Relaxed surfaces of SrPdO3 (Pbca)

Miller indices refer to the conventional cell with roughly a = 5.4 Å, b = 10.6 Å, c = 9.4 Å. A slab's termination, or an adsorbate's site, needn't be the most stable one. Unless it was free, the lattice is the bulk crystal's, which may come from another functional.

A (001) slab (24 O, 8 Pd and 8 Sr atoms), relaxed in r2SCAN+rVV10:
40
Lattice="5.3609 0 0 0 10.6221 0 0 0 23.2264" pbc="T T F"
O 3.418 1.242 7.744
O 4.624 6.554 7.744
Sr 4.026 3.913 7.961
Sr 4.015 9.225 7.961
O 0.662 2.587 8.555
O 2.017 5.227 8.567
O 2.018 7.898 8.555
O 0.663 10.538 8.567
Pd 2.033 1.255 9.205
Pd 0.647 6.566 9.205
Pd 4.726 1.253 9.266
Pd 3.316 6.564 9.266
O 3.343 2.563 9.978
O 4.702 5.263 9.997
O 4.698 7.874 9.978
O 3.339 10.574 9.997
O 0.713 1.268 10.757
O 1.967 6.579 10.757
Sr 1.351 3.948 10.872
Sr 1.329 9.259 10.872
Sr 4.032 1.363 12.354
Sr 4.01 6.675 12.354
O 3.394 4.043 12.47
O 4.647 9.354 12.47
O 2.021 0.048 13.229
O 0.662 2.748 13.249
O 0.659 5.359 13.229
O 2.018 8.059 13.249
Pd 2.045 4.058 13.96
Pd 4.714 4.056 14.021
Pd 0.635 9.369 13.96
Pd 3.327 9.367 14.021
O 4.698 0.084 14.66
O 3.343 2.724 14.671
O 3.344 5.395 14.66
O 4.699 8.035 14.671
Sr 1.346 1.398 15.265
Sr 1.334 6.709 15.265
O 0.737 4.069 15.482
O 1.943 9.38 15.482

A (001) slab with H2O added as an adsorbate (2 H, 25 O, 8 Pd and 8 Sr atoms), relaxed in r2SCAN+rVV10 with the first 20 atoms held:
43
Lattice="5.3609 0 0 0 10.6221 0 0 0 23.2264" pbc="T T F"
O 3.418 1.242 6.494
O 4.624 6.554 6.494
Sr 4.026 3.913 6.711
Sr 4.015 9.225 6.711
O 0.662 2.587 7.305
O 2.017 5.227 7.317
O 2.018 7.898 7.305
O 0.663 10.538 7.317
Pd 2.033 1.255 7.955
Pd 4.726 1.253 8.016
Pd 0.647 6.566 7.955
Pd 3.316 6.564 8.016
O 3.343 2.563 8.728
O 4.702 5.263 8.747
O 4.698 7.874 8.728
O 3.339 10.574 8.747
O 0.713 1.268 9.507
O 1.967 6.579 9.507
Sr 1.351 3.948 9.622
Sr 1.329 9.259 9.622
Sr 4.027 1.361 11.099
Sr 4.004 6.677 11.115
O 3.397 4.048 11.211
O 4.637 9.331 11.225
O 2.005 0.037 11.96
O 0.677 2.751 11.983
O 0.661 5.364 11.996
O 2.008 8.05 12.043
Pd 2.048 4.055 12.704
Pd 0.626 9.377 12.717
Pd 4.721 4.043 12.757
Pd 3.314 9.381 12.773
O 4.689 0.11 13.384
O 3.342 2.709 13.398
O 3.359 5.379 13.402
O 4.686 8.066 13.464
Sr 1.341 1.406 14.033
Sr 1.315 6.718 14.142
O 0.736 4.05 14.224
O 1.934 9.426 14.233
H 3.697 6.049 14.979
H 3.927 7.554 15.056
O 3.581 6.81 15.595
